Relaxed structures from a DFT study of these cases:
- an O vacancy near the interface of amorphous Al2O3 on amorphous SiO2
- an O vacancy with added 2 H near the interface of amorphous Al2O3 on amorphous SiO2

They can include metastable forms and reference structures, such as a clean host or a free molecule. Learned potentials proposed many of the starting structures, and made any amorphous part.

A periodic cell (Al52H2O147Si35, charge +2), relaxed in r2SCAN:
236
Lattice="11 0 0 0 11 0 0 0 24.3453" pbc="T T T"
Al 5.291 0.934 0.129
Al 2.348 8.242 0.08
Al 2.453 2.873 0.22
O 2.819 6.253 0.19
Si 7.145 7.333 0.239
Si 8.968 5.094 0.404
O 4.162 8.589 0.385
O 1.046 1.876 0.457
Al 6.025 4.694 0.479
O 3.984 2.059 0.571
O 2.319 10.139 0.672
Al 0.865 0.131 0.777
Al 10.535 2.754 0.895
O 7.698 4.268 1.096
O 6.062 6.427 1.11
O 9.42 1.509 1.191
Al 9.864 7.658 1.281
O 8.088 8.176 1.31
Al 3.8 9.901 1.623
O 9.591 5.917 1.706
O 1.772 7.826 1.737
O 5.088 0.1 1.753
O 2.611 3.7 1.891
O 5.473 3.918 1.943
Al 2.332 6.133 1.927
Al 4.145 2.874 2.203
O 10.985 3.511 2.446
Al 8.486 1.145 2.545
O 10.453 8.518 2.644
O 0.641 10.817 2.557
Al 5.411 6.653 2.801
O 7.455 10.737 2.775
Al 7.147 3.935 2.854
Al 7.395 8.994 2.853
Al 1.223 9.095 2.884
O 5.809 8.314 3.016
O 7.069 2.143 3.093
Al 10.317 5.043 3.113
O 3.695 6.285 3.063
Al 5.893 0.752 3.244
O 1.248 5.498 3.235
O 3.06 9.709 3.222
Al 1.513 3.659 3.425
O 4.403 1.922 3.674
O 6.38 5.398 3.715
O 8.751 4.128 3.771
Al 0.3 0.834 3.935
O 9.598 1.362 3.939
O 1.642 1.967 4.097
O 8.33 8.512 4.233
O 9.954 6.317 4.257
Al 10.102 8.049 4.398
O 2.921 4.032 4.635
O 0.907 8.54 4.576
Al 3.013 5.799 4.709
Al 3.839 10.09 4.74
O 5.488 10.745 4.707
Al 3.211 2.232 5.061
Al 9.355 2.75 5.061
O 10.895 3.654 5.206
Al 9.025 5.438 5.441
Al 6.184 5.656 5.439
O 4.593 6.362 5.503
O 0.132 10.876 5.479
O 2.984 0.396 5.687
O 3.526 8.71 5.78
O 7.654 6.482 5.877
Al 1.807 8.28 6.017
Al 7.833 8.319 5.972
Al 6.4 0.136 6.19
O 8.462 3.897 6.182
O 2.011 6.549 6.159
O 7.878 10.185 6.17
O 9.724 8.23 6.269
Al 9.503 10.869 6.34
O 6.653 1.778 6.399
O 9.521 1.631 6.547
Al 1.497 0.043 6.59
O 5.899 4.407 6.665
O 10.244 5.687 6.742
O 3.546 2.801 6.902
Al 10.884 4.098 6.907
Al 4.447 7.566 6.896
O 6.166 8.233 6.931
Al 7.163 3.223 7.084
H 4.372 10.573 7.213
O 1.608 9.453 7.432
Al 4.37 4.326 7.478
O 5.281 10.692 7.523
O 1.12 1.411 7.614
O 1.511 4.249 7.564
Al 9.974 7.091 7.76
O 3.792 6.01 7.888
Al 1.96 5.904 7.967
Al 2.21 2.716 8.096
O 9.762 10.772 8.103
Al 10.384 1.468 8.254
O 10.207 3.265 8.409
O 4.061 8.657 8.436
Al 5.9 9.094 8.54
O 0.586 6.918 8.617
O 8.861 8.234 8.64
H 5.1 0.647 8.787
O 8.819 5.794 8.806
O 7.369 3.473 8.867
Al 2.518 9.305 9.023
Al 8.55 9.907 9.119
O 4.515 3.926 9.195
Al 9.007 4.146 9.354
Al 7.918 7.075 9.533
O 5.136 0.925 9.736
O 6.27 7.703 9.65
O 2.053 2.724 9.838
O 2.632 10.894 9.818
O 2.153 5.428 9.882
Al 6.072 3.8 10.011
O 10.962 1 10.076
O 8.404 1.396 10.356
Al 3.973 5.283 10.406
O 2.04 8.191 10.402
Al 0.854 6.791 10.456
Al 6.725 0.988 10.597
Al 1.663 1.24 10.731
O 9.233 10.032 10.744
O 5.824 5.307 10.792
Si 9.65 0.543 10.995
O 9.467 4.192 11.013
Al 4.147 10.972 11
Al 1.687 3.993 11.136
O 4.128 6.871 11.245
O 10.461 7.503 11.2
O 6.252 2.655 11.334
O 7.936 6.894 11.257
Al 6.029 7.025 11.366
Si 3.13 8.078 11.675
O 3.968 9.399 11.67
O 3.391 4.095 11.751
O 5.897 0.092 11.878
O 3.038 0.935 12.025
O 0.98 2.516 12.062
O 1.085 5.502 12.052
Si 9.229 7.298 12.204
O 9.977 0.947 12.515
Si 9.183 4.488 12.58
Si 6.508 3.117 12.931
O 7.639 4.21 12.935
O 6.117 7.856 12.882
O 2.271 7.623 12.962
O 9.48 5.97 13.079
Si 10.824 2.147 13.219
O 8.705 8.431 13.222
Si 3.639 3.958 13.389
Si 6.128 0.296 13.505
O 10.055 3.507 13.492
Si 1.665 6.184 13.468
O 6.905 1.724 13.645
O 5.227 3.851 13.57
Si 3.196 1.023 13.685
Si 7.2 8.495 13.882
O 3.01 2.602 14.006
O 2.879 5.231 14.012
O 4.649 0.491 14.098
O 6.931 10.094 14.136
O 2.14 0.085 14.431
O 0.596 6.412 14.616
O 0.19 1.637 14.681
O 7.147 7.775 15.312
Si 1.034 0.561 15.543
Si 10.955 6.485 16.115
O 0.181 10.339 16.097
O 9.767 5.412 16.374
O 10.338 7.957 16.377
O 1.768 1.292 16.751
Si 6.882 7.819 16.907
O 1.158 6.199 17.137
O 5.409 7.23 17.226
Si 10.667 9.293 17.23
O 7.053 9.391 17.374
O 8.158 1.145 17.613
O 7.813 6.695 17.597
O 1.608 3.683 17.668
Si 8.851 5.471 17.733
O 8.205 3.967 17.923
O 3.184 8.214 17.894
O 9.432 9.916 18.038
Si 1.798 2.154 18.107
Si 7.961 10.557 18.112
Si 1.848 5.191 18.185
O 3.422 5.588 18.169
Si 4.21 7.013 18.261
O 0.717 8.927 18.383
Si 8.004 2.487 18.589
O 3.239 1.959 18.82
O 9.786 5.982 18.957
Si 2.207 8.932 18.953
O 2.653 10.451 19.139
O 0.688 1.603 19.179
O 6.512 2.262 19.22
O 7.303 10.757 19.592
O 1.162 5.282 19.66
O 4.67 7.141 19.829
Si 3.307 0.72 19.868
O 9.033 2.399 19.861
O 4.816 0.376 20.194
Si 6.317 0.933 20.151
Si 10.703 5.7 20.264
O 2.33 8.11 20.346
Si 0.75 1.269 20.788
Si 3.629 7.438 21.045
O 2.34 1.089 21.142
O 9.807 4.638 21.081
Si 9.583 3.076 21.24
O 10.913 10.983 21.281
O 10.966 6.815 21.375
O 0.053 2.481 21.596
O 6.582 1.324 21.672
O 3.278 6.115 21.902
O 4.316 8.489 22.068
O 9.836 8.893 22.235
O 8.541 2.816 22.458
Si 10.972 7.802 22.641
Si 10.051 10.451 22.567
O 8.633 0.201 22.756
Si 7.676 1.493 22.829
O 1.478 8.299 22.959
O 2.442 3.988 23.296
Si 3.382 5.284 23.276
Si 5.026 9.054 23.368
O 5.049 10.631 23.4
O 4.922 4.84 23.551
O 6.476 8.334 23.556
O 8.046 6.162 23.881
O 10.795 10.489 23.988
O 10.485 7.238 24.096
O 6.809 1.703 24.189
O 10.083 4.11 24.235

A periodic cell (Al52H2O147Si35, charge +4), relaxed in HSE06:
236
Lattice="11 0 0 0 11 0 0 0 24.3453" pbc="T T T"
Al 5.458 1.012 0.036
Al 2.53 2.805 0.079
Si 7.091 7.328 0.237
O 4.017 8.869 0.25
O 1.019 1.944 0.339
O 3.103 6.076 0.293
Si 8.929 5.135 0.422
O 4.109 2.064 0.467
Al 6.073 4.703 0.589
O 2.151 10.421 0.692
Al 0.52 0.311 0.906
Al 10.584 2.831 0.893
Al 9.878 7.752 1.066
O 7.733 4.31 1.228
O 6.088 6.441 1.215
O 8.105 8.243 1.177
O 9.744 1.383 1.361
Al 3.739 10.188 1.487
O 9.599 6.037 1.643
O 1.892 7.986 1.582
O 5.19 0.184 1.673
O 2.663 3.513 1.773
Al 2.482 6.339 1.871
Al 4.217 2.824 2.133
O 5.505 3.974 2.093
O 10.948 3.542 2.478
O 10.569 8.475 2.46
Al 8.614 1.169 2.645
Al 7.482 9.016 2.733
O 0.549 10.845 2.663
Al 1.298 9.208 2.753
O 7.564 10.762 2.755
Al 5.497 6.7 2.918
Al 7.184 4.016 2.997
Al 10.409 5.168 2.961
O 1.312 5.512 2.951
O 5.929 8.354 3.031
O 7.18 2.183 3.132
O 3.083 9.921 3.099
Al 5.992 0.797 3.164
Al 1.602 3.646 3.164
O 3.753 6.416 3.197
O 4.417 1.902 3.645
O 8.793 4.326 3.789
O 1.621 1.99 3.998
O 6.385 5.493 3.999
O 8.492 8.317 4.003
Al 0.325 0.827 4.078
O 9.577 1.236 4.149
Al 10.273 7.955 4.151
O 10.235 6.224 4.358
O 0.987 8.568 4.417
O 2.835 4.005 4.484
Al 3.884 10.308 4.585
O 5.591 10.792 4.596
Al 3.067 5.706 4.701
Al 3.128 2.287 4.997
Al 9.178 5.122 5.325
O 3.61 8.754 5.452
O 3.039 0.502 5.65
Al 7.901 8.116 5.638
O 0.266 10.796 5.614
Al 9.434 2.077 5.671
Al 6.193 5.828 5.763
Al 1.949 8.251 5.799
O 10.931 2.875 5.886
O 4.362 5.761 5.936
O 1.893 6.506 5.916
O 6.199 7.633 5.975
O 9.872 8.305 6.135
O 7.958 9.869 6.121
Al 6.544 10.921 6.072
O 8.12 6.315 6.151
O 8.555 3.529 6.352
Al 9.71 10.145 6.535
Al 1.675 0.01 6.636
Al 4.831 8.397 6.639
O 6.622 1.52 6.702
O 10.381 5.405 6.753
O 3.32 2.996 6.946
O 9.398 0.869 6.97
O 6.027 4.495 7.074
O 5.484 9.995 7.105
Al 7.079 3.093 7.207
Al 10.504 3.732 7.329
Al 9.782 6.957 7.328
O 1.882 9.338 7.311
Al 4.15 4.615 7.376
Al 1.376 5.784 7.482
O 1.102 4.114 7.946
O 1.269 1.098 7.959
H 6.309 0.899 8.152
Al 2.072 2.706 8.25
O 2.986 5.806 8.278
O 0.337 7.042 8.35
O 4.28 8.29 8.304
O 10.19 10.041 8.348
Al 10.492 0.901 8.43
O 8.677 7.699 8.568
O 10.033 2.621 8.669
Al 2.776 8.997 8.809
Al 5.258 9.87 8.83
O 7.133 3.016 9.034
O 6.158 0.475 9.052
O 4.321 4.092 9.205
O 8.851 4.995 9.164
Al 7.94 6.366 9.505
Al 9.439 9.007 9.554
O 3.672 10.387 9.588
Al 5.945 4.176 9.731
Al 9.002 3.379 9.845
O 6.275 5.891 9.913
O 1.74 2.694 10.069
Al 3.217 5.294 10.052
Al 0.653 7.021 10.082
O 6.075 8.894 10.126
O 2.022 8.201 10.219
Al 6.641 1.558 10.344
O 10.84 0.633 10.377
O 1.408 5.5 10.367
H 6.801 9.375 10.556
O 8.402 1.69 10.683
O 8.713 10.12 10.7
O 10.277 7.891 10.862
O 4.073 6.764 10.99
O 7.885 7.255 11.018
Al 1.318 1.372 11.108
O 5.949 3.038 11.145
Al 5.918 7.296 11.137
Si 9.398 0.483 11.217
O 10.132 3.877 11.175
Al 4.048 10.638 11.315
Al 1.112 4.01 11.38
O 5.707 0.402 11.547
Si 2.967 7.832 11.61
O 3.074 4.268 11.678
O 2.783 0.732 11.931
Si 9.113 7.451 12.061
O 3.701 9.144 12.06
O 7.823 4.247 12.341
O 0.74 2.253 12.493
Si 9.494 4.448 12.601
O 1.876 7.192 12.573
Si 6.479 3.43 12.68
O 9.517 6.061 12.706
O 9.68 0.743 12.763
O 6.107 7.862 12.76
O 0.658 4.839 12.877
Si 6.032 0.507 13.22
Si 3.636 4.162 13.217
O 8.665 8.492 13.167
O 5.268 4.307 13.273
O 6.694 1.978 13.385
Si 3.09 1.103 13.594
Si 10.49 1.951 13.555
O 9.669 3.321 13.736
Si 1.492 5.984 13.654
O 6.896 10.272 13.681
O 4.533 0.403 13.781
O 3.246 2.682 13.762
Si 7.11 8.633 13.759
O 2.921 5.316 14.088
O 2.035 0.307 14.448
O 0.568 6.656 14.739
O 10.843 1.437 15.002
O 7.019 8.075 15.232
Si 1.007 0.556 15.71
Si 10.925 6.57 16.235
O 9.748 5.459 16.329
O 0.448 10.192 16.267
O 10.265 7.995 16.586
O 1.775 1.39 16.798
Si 6.856 7.967 16.859
O 1.164 6.215 17.163
O 5.376 7.423 17.18
O 7.759 6.754 17.412
Si 10.715 9.305 17.416
O 7.141 9.496 17.369
O 8.136 1.243 17.59
O 1.75 3.728 17.73
Si 8.778 5.53 17.656
O 8.113 4.046 17.849
O 3.184 8.352 17.966
O 9.508 10.102 18.087
Si 8.007 10.672 18.131
Si 1.874 2.203 18.185
Si 1.899 5.252 18.219
O 3.447 5.719 18.183
Si 4.229 7.147 18.268
Si 7.975 2.582 18.565
O 0.69 8.892 18.609
O 3.318 1.908 18.832
O 9.717 6.038 18.872
Si 2.208 8.937 19.109
O 6.512 2.33 19.24
O 0.772 1.656 19.259
O 2.598 10.449 19.423
O 1.124 5.327 19.638
O 7.351 10.85 19.605
O 9.062 2.542 19.786
O 4.781 7.209 19.806
Si 3.349 0.754 19.971
O 4.864 0.396 20.244
Si 6.343 1 20.171
Si 10.662 5.796 20.169
O 2.394 7.971 20.386
Si 0.841 1.393 20.884
O 9.796 4.77 21.047
Si 3.763 7.434 21.055
O 2.438 1.282 21.231
Si 9.601 3.205 21.172
O 10.919 6.986 21.186
O 0.108 0.096 21.5
O 0.057 2.618 21.569
O 6.627 1.397 21.688
O 3.541 6.149 21.987
O 4.336 8.642 21.968
O 9.806 9.005 22.151
O 8.556 2.957 22.383
Si 10.921 7.873 22.505
Si 10.097 10.505 22.627
O 8.756 0.373 22.771
Si 7.755 1.623 22.79
O 1.411 8.39 22.88
O 2.602 3.96 23.195
Si 3.577 5.23 23.316
Si 5.025 9.151 23.291
O 5.225 10.711 23.322
O 5.108 4.723 23.565
O 6.361 8.276 23.565
O 7.957 6.128 23.892
O 10.419 7.204 23.902
O 10.689 10.321 24.129
O 6.974 1.802 24.205
O 10.019 4.125 24.262
Al 2.204 8.729 24.322

A periodic cell (Al52H2O147Si35, charge +2), relaxed in HSE06:
236
Lattice="11 0 0 0 11 0 0 0 24.3453" pbc="T T T"
Al 2.397 8.375 0.041
Al 5.377 1.014 0.101
Al 2.521 2.913 0.143
O 2.901 6.346 0.208
Si 7.139 7.422 0.258
O 1.072 1.96 0.4
Si 8.925 5.164 0.423
O 4.193 8.715 0.36
O 4.097 2.166 0.511
Al 6.038 4.83 0.59
O 2.351 10.281 0.603
Al 0.859 0.218 0.751
Al 10.544 2.814 0.862
O 9.498 1.529 1.227
O 7.684 4.359 1.172
O 6.087 6.554 1.204
Al 9.871 7.767 1.211
O 8.109 8.307 1.263
Al 3.82 10.044 1.563
O 5.145 0.203 1.728
O 9.573 6.047 1.662
O 1.894 7.981 1.709
O 2.679 3.716 1.784
Al 2.424 6.308 1.938
O 5.479 4.109 2.089
Al 4.212 2.951 2.16
O 10.95 3.556 2.424
O 0.627 10.859 2.516
Al 8.523 1.253 2.575
O 10.546 8.514 2.594
Al 7.438 9.081 2.828
O 7.497 10.83 2.801
Al 5.464 6.769 2.927
Al 1.279 9.192 2.852
Al 7.165 4.107 2.994
Al 10.358 5.161 2.992
O 1.238 5.541 2.991
O 5.845 8.447 3.039
O 7.112 2.264 3.135
Al 5.944 0.861 3.219
Al 1.555 3.692 3.19
O 3.721 6.419 3.204
O 3.093 9.885 3.161
O 4.435 2.002 3.633
O 8.794 4.374 3.712
Al 0.335 0.886 3.904
O 1.677 1.996 3.887
O 9.604 1.327 3.992
O 6.393 5.605 3.957
O 8.426 8.4 4.097
O 10.194 6.263 4.349
Al 10.227 7.994 4.313
O 2.751 4.06 4.505
O 0.996 8.589 4.523
Al 3.872 10.301 4.652
O 5.559 10.896 4.711
Al 3.043 5.754 4.777
Al 3.158 2.334 4.96
Al 9.137 5.179 5.331
Al 9.437 2.349 5.412
O 10.911 3.229 5.475
O 0.248 10.941 5.48
O 3.014 0.539 5.604
O 3.593 8.835 5.624
O 4.417 5.712 5.848
Al 6.232 5.954 5.759
Al 7.93 8.2 5.793
O 8.341 3.587 6.039
O 8.025 6.376 6.033
Al 1.901 8.343 5.963
O 2.022 6.609 6.144
O 7.984 10.056 6.104
O 6.144 7.747 6.2
O 9.846 8.355 6.182
Al 6.521 10.995 6.2
Al 9.718 10.421 6.402
Al 1.612 0.161 6.585
O 3.67 2.881 6.716
O 10.297 5.417 6.732
O 9.377 1.221 6.773
O 6.3 1.723 6.761
H 5.332 1.939 6.769
Al 4.76 8.552 6.881
Al 0.031 3.894 7.048
O 6.115 4.621 7.06
Al 7.164 3.259 7.234
Al 4.35 4.584 7.299
O 5.639 10.037 7.309
O 1.738 9.528 7.36
Al 9.818 6.859 7.598
O 1.283 1.463 7.71
O 1.627 4.221 7.655
Al 1.859 5.951 7.853
O 10.164 10.463 8.143
Al 10.516 1.3 8.322
Al 2.556 2.798 8.276
O 10.149 3.096 8.4
O 3.559 5.885 8.372
O 0.457 6.933 8.462
O 8.765 8.059 8.488
O 4.056 8.771 8.542
O 8.72 5.663 8.776
O 7.368 3.305 9.011
O 4.294 3.613 8.998
Al 2.474 9.407 9.016
Al 5.715 9.546 9.021
H 7.444 10.232 8.983
Al 8.985 9.647 9.129
Al 9.019 4.04 9.39
Al 7.782 6.973 9.463
O 6.301 7.988 9.694
O 5.3 0.066 9.821
Al 5.845 3.734 9.883
O 2.555 10.907 9.949
O 1.947 2.727 9.96
O 10.846 0.968 10.156
Al 3.707 5.383 10.175
O 1.76 5.462 10.181
Al 0.684 6.894 10.248
O 1.909 8.238 10.281
O 5.631 5.365 10.405
O 8.233 1.128 10.663
Al 6.543 0.9 10.812
Al 1.603 1.24 10.841
O 9.403 9.846 10.772
O 9.744 4.138 10.95
Si 9.604 0.389 11.122
O 4.017 6.906 11.148
O 5.913 2.551 11.231
O 7.786 6.744 11.191
O 10.302 7.291 11.156
Al 4.048 10.834 11.168
Al 1.53 3.957 11.303
Al 5.881 7.02 11.288
Si 2.915 7.997 11.627
O 3.334 4.191 11.712
O 3.686 9.328 11.885
O 5.727 0.035 12.104
O 3.091 0.987 12.105
O 0.899 2.325 12.189
Si 9.071 7.13 12.177
O 7.592 4.072 12.369
Si 9.194 4.345 12.463
O 10.003 0.677 12.643
O 0.889 4.945 12.608
O 1.927 7.378 12.712
Si 6.417 3.104 12.77
O 6.031 7.863 12.809
O 9.313 5.818 13.077
O 8.588 8.32 13.146
Si 10.72 1.985 13.307
Si 3.657 4.096 13.334
O 9.742 3.232 13.454
O 5.267 3.981 13.451
O 6.843 1.772 13.582
Si 1.575 6.015 13.576
Si 6.056 0.331 13.673
Si 3.205 1.151 13.756
Si 7.102 8.478 13.842
O 3.059 2.742 13.999
O 3.014 5.38 14.063
O 6.896 10.086 14.18
O 4.622 0.615 14.329
O 2.102 0.223 14.445
O 0.604 6.47 14.743
O 0.065 1.634 14.821
O 7.061 7.763 15.273
Si 1.026 0.606 15.608
Si 10.947 6.538 16.212
O 0.267 10.33 16.169
O 9.772 5.444 16.429
O 10.305 7.998 16.472
O 1.788 1.358 16.779
Si 6.865 7.858 16.878
O 1.143 6.278 17.241
O 5.385 7.317 17.225
Si 10.679 9.331 17.3
O 7.097 9.428 17.323
O 8.135 1.195 17.603
O 7.777 6.725 17.572
O 1.706 3.758 17.669
Si 8.822 5.517 17.754
O 8.174 4.016 17.937
O 3.197 8.331 17.931
Si 1.857 2.232 18.118
O 9.448 10.007 18.067
Si 7.962 10.604 18.096
Si 1.862 5.253 18.241
O 3.418 5.699 18.251
Si 4.214 7.119 18.287
O 0.707 8.964 18.47
Si 7.995 2.531 18.588
O 3.295 1.993 18.817
O 9.744 6.053 18.977
Si 2.204 8.994 19.01
O 0.743 1.718 19.196
O 6.515 2.3 19.235
O 2.612 10.514 19.253
O 7.282 10.786 19.565
O 1.119 5.266 19.686
O 9.048 2.448 19.84
O 4.729 7.253 19.835
Si 3.324 0.791 19.903
O 4.825 0.414 20.22
Si 6.324 0.966 20.153
Si 10.674 5.746 20.265
O 2.359 8.119 20.365
Si 0.801 1.396 20.8
O 9.748 4.709 21.077
Si 3.689 7.511 21.054
O 2.387 1.242 21.171
Si 9.584 3.141 21.214
O 10.992 0.099 21.298
O 10.985 6.852 21.366
O 0.069 2.6 21.579
O 6.612 1.349 21.67
O 3.401 6.193 21.93
O 4.329 8.609 22.054
O 9.91 8.975 22.142
O 8.566 2.853 22.435
Si 10.108 10.516 22.535
Si 0.003 7.867 22.6
O 8.685 0.245 22.716
Si 7.724 1.526 22.806
O 1.507 8.347 22.941
O 2.508 4.077 23.267
Si 3.453 5.366 23.306
Si 5.061 9.149 23.345
O 5.106 10.72 23.379
O 6.48 8.384 23.538
O 4.977 4.911 23.632
O 7.995 6.218 23.903
O 10.473 7.33 24.038
O 10.812 10.519 23.976
O 6.911 1.73 24.192
O 10.026 4.173 24.248

A periodic cell (Al52H2O147Si35, charge +1, net moment 1 μB), relaxed in HSE06:
236
Lattice="11 0 0 0 11 0 0 0 24.3453" pbc="T T T"
Al 2.405 8.411 0.039
Al 5.389 1.009 0.122
Al 2.531 2.914 0.138
O 2.902 6.353 0.199
Si 7.146 7.417 0.26
O 1.073 1.966 0.381
Si 8.918 5.155 0.424
O 4.205 8.721 0.36
O 4.102 2.158 0.509
Al 6.025 4.823 0.595
O 2.381 10.299 0.599
Al 0.883 0.228 0.751
Al 10.543 2.812 0.861
O 9.488 1.53 1.216
O 7.673 4.355 1.163
O 6.09 6.548 1.197
Al 9.872 7.762 1.222
O 8.114 8.306 1.259
Al 3.841 10.04 1.59
O 5.162 0.204 1.742
O 9.577 6.04 1.652
O 1.901 8.005 1.699
O 2.675 3.698 1.771
Al 2.42 6.328 1.929
O 5.469 4.095 2.084
Al 4.203 2.936 2.176
O 10.95 3.551 2.416
O 0.64 10.871 2.508
Al 8.529 1.261 2.581
O 10.551 8.518 2.594
Al 7.447 9.088 2.835
O 7.511 10.834 2.802
Al 5.469 6.78 2.925
Al 1.282 9.201 2.861
Al 7.157 4.106 3.001
Al 10.35 5.151 2.995
O 1.229 5.544 2.951
O 5.846 8.459 2.994
O 7.112 2.265 3.131
Al 1.557 3.698 3.184
O 3.722 6.442 3.182
O 3.098 9.9 3.175
Al 5.953 0.857 3.26
O 4.433 1.986 3.642
O 8.785 4.378 3.702
Al 0.341 0.884 3.914
O 1.667 2.018 3.918
O 6.386 5.601 3.939
O 9.617 1.343 3.985
O 8.434 8.39 4.089
O 10.2 6.253 4.346
Al 10.236 7.983 4.321
O 2.793 4.08 4.442
O 1.005 8.574 4.51
Al 3.885 10.323 4.674
O 5.578 10.874 4.733
Al 3.064 5.766 4.76
Al 3.168 2.357 4.992
Al 9.152 5.159 5.347
Al 9.424 2.358 5.416
O 10.863 3.315 5.452
O 0.269 10.91 5.457
O 3.019 0.557 5.615
O 3.606 8.843 5.616
O 4.423 5.741 5.839
Al 6.246 5.936 5.755
Al 7.932 8.197 5.789
Al 1.919 8.356 5.949
O 8.03 6.367 6.019
O 8.334 3.591 6.055
O 2.015 6.611 6.091
O 6.152 7.738 6.133
O 7.996 10.031 6.117
O 9.864 8.341 6.18
Al 6.528 0.002 6.268
Al 9.724 10.413 6.416
Al 1.612 0.173 6.582
O 9.494 1.217 6.746
O 3.533 2.984 6.704
O 10.303 5.45 6.746
O 6.502 1.587 6.905
Al 4.787 8.523 6.867
O 6.098 4.589 7.03
Al 10.976 3.901 7.066
Al 7.101 3.162 7.199
Al 4.335 4.58 7.276
O 1.711 9.533 7.34
O 5.661 9.973 7.367
Al 9.831 6.89 7.604
O 1.276 1.467 7.711
O 1.539 4.246 7.71
Al 1.833 5.963 7.78
O 10.128 10.46 8.17
Al 10.519 1.291 8.324
Al 2.526 2.837 8.258
O 3.511 5.893 8.341
H 5.776 1.067 8.416
O 10.117 3.081 8.418
O 0.487 6.97 8.452
O 8.768 8.074 8.492
O 3.989 8.676 8.463
O 8.732 5.672 8.769
O 7.328 3.335 9.009
O 4.252 3.66 8.99
Al 2.464 9.363 8.981
Al 5.588 9.554 9.116
Al 8.943 9.658 9.165
H 7.394 10.191 9.153
O 5.587 0.725 9.324
Al 8.974 4.036 9.379
Al 7.774 6.972 9.432
O 6.27 7.932 9.628
Al 5.804 3.786 9.837
O 2.603 10.872 9.9
O 1.96 2.73 9.955
Al 3.675 5.425 10.15
O 10.914 0.933 10.156
O 1.758 5.468 10.237
Al 0.703 6.905 10.237
O 1.899 8.269 10.316
O 5.586 5.399 10.392
Al 6.649 1.135 10.654
O 8.354 1.235 10.652
Al 1.646 1.226 10.806
O 9.402 9.867 10.801
O 9.662 4.128 10.956
Si 9.66 0.403 11.127
O 3.991 6.965 11.139
O 10.3 7.3 11.108
O 5.963 2.698 11.242
O 7.786 6.744 11.166
Al 5.859 7.035 11.228
Al 4.01 10.666 11.152
Al 1.556 3.939 11.306
O 3.347 4.197 11.731
Si 2.869 8.004 11.688
O 5.748 0.093 11.799
O 3.094 0.952 12.025
Si 9.081 7.121 12.133
O 0.929 2.307 12.177
O 3.514 9.351 12.155
O 7.591 4.178 12.545
Si 9.202 4.356 12.486
O 0.871 4.855 12.644
O 10.047 0.666 12.658
O 1.864 7.291 12.697
Si 6.42 3.168 12.788
O 6.016 7.85 12.761
O 9.385 5.841 13.058
O 8.595 8.295 13.121
Si 10.754 1.99 13.295
Si 3.65 4.072 13.346
Si 6.065 0.321 13.425
O 6.846 1.754 13.46
O 9.757 3.219 13.451
O 5.253 3.973 13.524
Si 1.545 5.95 13.585
Si 3.207 1.108 13.666
Si 7.099 8.477 13.762
O 3.07 2.688 13.968
O 6.909 10.1 13.958
O 4.646 0.536 14.124
O 2.982 5.332 14.101
O 2.135 0.202 14.433
O 0.113 1.655 14.816
O 0.593 6.437 14.757
O 7.022 7.841 15.235
Si 1.068 0.616 15.588
Si 10.941 6.549 16.214
O 0.302 10.347 16.164
O 9.765 5.462 16.449
O 10.313 8.019 16.462
O 1.826 1.366 16.768
Si 6.846 7.907 16.838
O 5.375 7.356 17.216
O 1.132 6.303 17.256
Si 10.687 9.357 17.283
O 7.086 9.476 17.291
O 7.769 6.777 17.53
O 8.125 1.24 17.584
O 1.724 3.777 17.66
Si 8.8 5.563 17.756
O 8.142 4.066 17.948
O 3.184 8.357 17.927
O 9.445 10.046 18.023
Si 1.876 2.248 18.099
Si 7.959 10.643 18.062
Si 1.856 5.272 18.24
O 3.411 5.729 18.259
Si 4.207 7.151 18.282
O 0.694 8.991 18.476
Si 7.983 2.567 18.578
O 3.309 2.01 18.811
O 9.711 6.104 18.988
Si 2.193 9.013 19.012
O 0.756 1.738 19.175
O 6.509 2.323 19.234
O 2.607 10.531 19.262
O 7.287 10.809 19.537
O 1.09 5.272 19.675
O 9.048 2.476 19.817
O 4.727 7.285 19.829
Si 3.328 0.809 19.899
Si 6.328 0.979 20.141
O 4.829 0.425 20.21
Si 10.655 5.771 20.264
O 2.356 8.132 20.362
Si 0.805 1.426 20.782
O 9.722 4.732 21.065
Si 3.689 7.529 21.056
O 2.391 1.273 21.161
Si 9.579 3.161 21.198
O 10.992 0.133 21.278
O 10.989 6.859 21.375
O 0.073 2.637 21.548
O 6.626 1.347 21.656
O 3.407 6.202 21.921
O 4.331 8.626 22.055
O 9.936 8.998 22.122
O 8.566 2.856 22.415
Si 10.127 10.537 22.525
Si 0.017 7.887 22.603
O 8.698 0.254 22.713
Si 7.729 1.53 22.801
O 1.525 8.36 22.932
O 2.521 4.079 23.257
Si 3.457 5.375 23.303
Si 5.075 9.152 23.35
O 5.143 10.722 23.381
O 6.486 8.37 23.529
O 4.983 4.921 23.62
O 8.01 6.223 23.898
O 10.485 7.366 24.041
O 10.848 10.542 23.952
O 6.913 1.74 24.178
O 10.017 4.166 24.239
